Relaxed surfaces of GaIn4N5 (I-4)

Miller indices refer to the conventional cell with roughly a = 7.7 Å, c = 4.9 Å. A slab's termination, or an adsorbate's site, needn't be the most stable one. Unless it was free, the lattice is the bulk crystal's, which may come from another functional.

A (120) slab (6 Ga, 24 In and 30 N atoms), relaxed in r2SCAN+rVV10:
60
Lattice="4.8888 0 0 0 17.2432 0 0 0 23.198" pbc="T T F"
N 3.685 3.483 7.149
N 3.643 17.224 7.148
N 3.535 7.067 7.322
N 3.502 10.231 7.282
In 2.609 1.739 7.415
In 2.622 5.229 7.415
N 3.789 13.749 7.354
In 2.626 15.454 7.438
In 2.605 12.068 7.482
Ga 2.632 8.645 7.636
In 4.872 10.366 8.937
In 4.861 17.229 8.935
In 4.852 3.417 8.977
N 1.172 5.175 8.994
In 4.872 6.939 8.998
N 1.263 8.651 8.974
N 1.093 12.196 9.013
Ga 4.865 13.791 8.972
N 1.092 15.394 8.957
N 1.257 1.703 9.094
N 3.74 13.813 10.611
N 3.53 0.121 10.68
Ga 2.4 1.725 10.722
N 3.519 3.332 10.713
N 3.644 10.347 10.743
In 2.409 15.519 10.699
In 2.398 5.177 10.79
In 2.415 8.588 10.831
In 2.417 12.106 10.754
N 3.732 6.879 10.873
N 1.287 1.742 12.325
In 4.859 0.034 12.367
In 4.842 3.445 12.408
In 4.862 13.759 12.444
N 1.075 5.289 12.485
Ga 4.845 6.897 12.476
N 1.086 8.5 12.519
In 4.853 10.346 12.499
N 1.2 15.518 12.455
N 1.296 12.052 12.587
N 3.701 6.918 14.104
In 2.428 1.683 14.2
N 3.616 3.447 14.204
In 2.408 5.205 14.222
N 3.537 10.471 14.241
Ga 2.42 12.074 14.226
N 3.538 13.669 14.185
N 3.707 17.214 14.224
In 2.416 8.636 14.263
In 2.428 15.499 14.261
Ga 0.187 17.22 15.562
In 0.161 13.797 15.716
In 0.177 3.392 15.783
In 0.165 6.882 15.783
In 0.182 10.41 15.76
N 1.345 12.116 15.844
N 1.09 1.554 15.876
N 1.058 15.634 15.916
N 1.24 5.139 16.049
N 1.199 8.641 16.05

A (312) slab (6 Ga, 24 In and 30 N atoms), relaxed in r2SCAN+rVV10 with the first 20 atoms held:
60
Lattice="5.9756 0 0 1.976 14.0903 0 0 0 23.2334" pbc="T T F"
N 1.927 3.443 10.623
N 3.988 0.698 10.745
In 3.998 2.842 10.725
In 5.938 8.449 10.726
N 3.956 9.307 10.748
Ga 3.976 11.265 10.745
N 2.132 11.926 10.724
In 1.979 5.597 10.762
In 2.013 14.083 10.765
N 5.913 6.296 10.884
N 4.903 11.9 12.349
N 3.132 6.293 12.45
In 0.962 2.816 12.452
N 4.956 3.674 12.475
Ga 4.976 5.633 12.471
In 3.013 8.451 12.492
N 6.964 9.155 12.471
In 6.974 11.299 12.452
In 4.955 14.055 12.489
N 0.937 0.663 12.611
N 3.931 0.636 7.154
N 4.158 9.092 7.243
N 2.015 11.972 7.2
N 5.948 6.489 7.286
N 1.896 3.455 7.383
In 1.768 5.508 7.44
In 3.871 11.117 7.45
In 7.825 14.017 7.416
In 3.804 2.67 7.458
Ga 5.793 8.307 7.58
In 2.998 8.455 8.949
N 6.937 9.109 8.894
N 0.996 0.858 9.001
Ga 0.995 2.808 8.982
N 5.128 3.471 8.96
In 4.989 5.614 9.01
N 2.987 6.326 8.999
In 6.971 11.258 8.97
In 4.934 14.073 8.972
N 4.937 11.936 9.145
N 5.911 6.285 14.083
N 4.14 0.664 14.218
In 3.994 2.814 14.249
N 1.985 3.515 14.241
In 1.976 5.65 14.211
In 3.952 11.281 14.236
N 1.981 12.138 14.21
Ga 1.984 14.086 14.234
In 5.96 8.422 14.263
N 3.946 9.143 14.333
Ga 2.792 8.332 15.628
N 0.921 0.607 15.838
In 0.775 2.659 15.796
In 4.763 5.564 15.765
In 6.865 11.161 15.791
In 4.824 13.961 15.757
N 2.944 6.517 15.937
N 7.13 9.123 15.927
N 4.97 11.928 16.027
N 4.91 3.534 16.083

A (121) slab (4 Ga, 16 In and 20 N atoms), relaxed in r2SCAN+rVV10 with the first 15 atoms held:
40
Lattice="5.9756 0 0 -2.9759 8.6319 0 0 0 25.4572" pbc="T T F"
In 1.963 0.026 11.946
In 4.997 1.749 11.915
Ga 2 3.458 11.947
In 2.038 6.892 11.948
In -0.998 5.165 11.977
N 1.063 1.873 12.613
N 3.844 3.438 12.607
N 1.073 5.064 12.578
N 3.988 0.007 12.651
N -1.956 6.916 12.806
In 1.021 5.208 14.733
In 1.038 1.719 14.766
In 3.963 3.484 14.764
Ga -1.976 6.917 14.765
In 1.002 8.624 14.795
N 0.958 1.572 7.843
Ga 0.096 0.251 9.038
In 2.765 1.648 9.03
In 0.062 3.172 8.962
In 3.019 5.185 9.348
In 0.078 6.888 9.291
N 2.156 7.108 9.507
N -0.877 5.037 9.6
N 4.78 1.556 9.764
N -1.144 8.447 9.853
N 1.994 3.499 9.991
N 3.075 5.331 15.382
N -0.138 6.878 15.419
N -2.906 8.51 15.353
N 3.016 1.748 15.525
N 0.013 3.486 15.455
In 2.704 5.176 17.518
Ga 3.009 1.773 17.579
In 0.162 3.111 17.627
In 0.123 7.281 17.584
In 3.002 8.622 17.66
N 1.997 0.25 18.143
N 4.801 1.687 18.111
N 2.124 3.35 18.174
N 1.997 6.894 18.344

A (130) slab (10 Ga, 40 In and 50 N atoms), relaxed in r2SCAN+rVV10:
100
Lattice="4.8888 0 0 0 24.3856 0 0 0 26.5328" pbc="T T F"
N 0.962 22.916 7.183
N 1.189 2.182 7.522
N 3.713 14.304 7.549
In 0.168 0.376 7.576
In 2.832 12.422 7.717
In 0.17 3.909 8.008
In 2.684 16.039 7.993
N 1.063 5.758 8.179
N 3.572 17.893 8.16
N 1.025 8.931 8.644
Ga 0.178 7.287 8.715
Ga 2.686 19.427 8.677
N 3.505 21.079 8.716
In 2.385 22.838 8.769
In 4.841 10.683 8.861
N 3.675 0.167 9.222
In 2.4 1.89 9.303
N 1.312 12.342 9.253
In 0.045 14.075 9.322
N 3.591 3.651 9.554
N 1.227 15.831 9.56
In 2.419 5.411 9.815
In 0.039 17.585 9.8
N 3.686 7.124 10.033
N 1.311 19.297 10.014
In 2.404 8.842 10.274
In 0.028 21.023 10.275
N 3.55 10.619 10.631
N 1.118 22.828 10.6
Ga 4.848 24.382 10.818
Ga 2.436 12.194 10.882
N 1.07 1.598 11.019
N 3.576 13.78 11.032
In 4.836 3.414 11.324
In 2.46 15.604 11.336
N 1.277 5.09 11.662
N 3.793 17.278 11.658
In 2.466 18.976 11.837
In 4.848 6.791 11.856
N 3.681 20.728 12.044
N 1.201 8.531 12.054
In 4.879 10.274 12.304
In 2.444 22.468 12.251
N 3.741 24.182 12.42
N 1.314 11.979 12.454
In 2.396 1.464 12.716
In 4.887 13.662 12.743
N 3.511 3.29 13.022
N 1.132 15.481 13.032
Ga 2.383 4.877 13.266
Ga 0.007 17.07 13.266
N 3.511 6.464 13.511
N 1.132 18.658 13.501
In 2.396 8.291 13.816
In 4.887 20.478 13.79
N 3.741 9.958 14.113
N 1.314 22.161 14.079
In 4.879 23.866 14.229
In 2.444 11.672 14.282
N 1.201 1.224 14.479
N 3.681 13.412 14.488
In 4.848 2.964 14.677
In 2.466 15.163 14.696
N 1.277 4.665 14.871
N 3.793 16.861 14.874
In 4.836 6.34 15.208
In 2.46 18.536 15.197
N 1.07 8.156 15.514
N 3.576 20.36 15.501
Ga 4.848 9.758 15.714
Ga 2.436 21.946 15.651
N 1.118 11.312 15.932
N 3.55 23.521 15.902
In 2.404 0.912 16.258
In 0.028 13.117 16.258
N 3.686 2.631 16.5
N 1.311 14.843 16.519
In 2.419 4.344 16.718
In 0.039 16.555 16.733
N 3.591 6.103 16.979
N 1.227 18.309 16.973
In 2.4 7.864 17.229
In 0.045 20.065 17.211
N 3.675 9.587 17.311
N 1.312 21.798 17.279
In 4.841 23.456 17.672
Ga 0.178 2.467 17.818
In 2.385 11.302 17.764
N 3.505 13.061 17.817
N 1.025 0.823 17.889
Ga 2.686 14.713 17.856
N 1.063 3.996 18.354
N 3.572 16.246 18.373
In 0.17 5.845 18.524
In 2.684 18.101 18.54
In 2.832 21.717 18.816
N 1.189 7.572 19.011
In 0.168 9.378 18.957
N 3.713 19.836 18.984
N 0.962 11.223 19.349
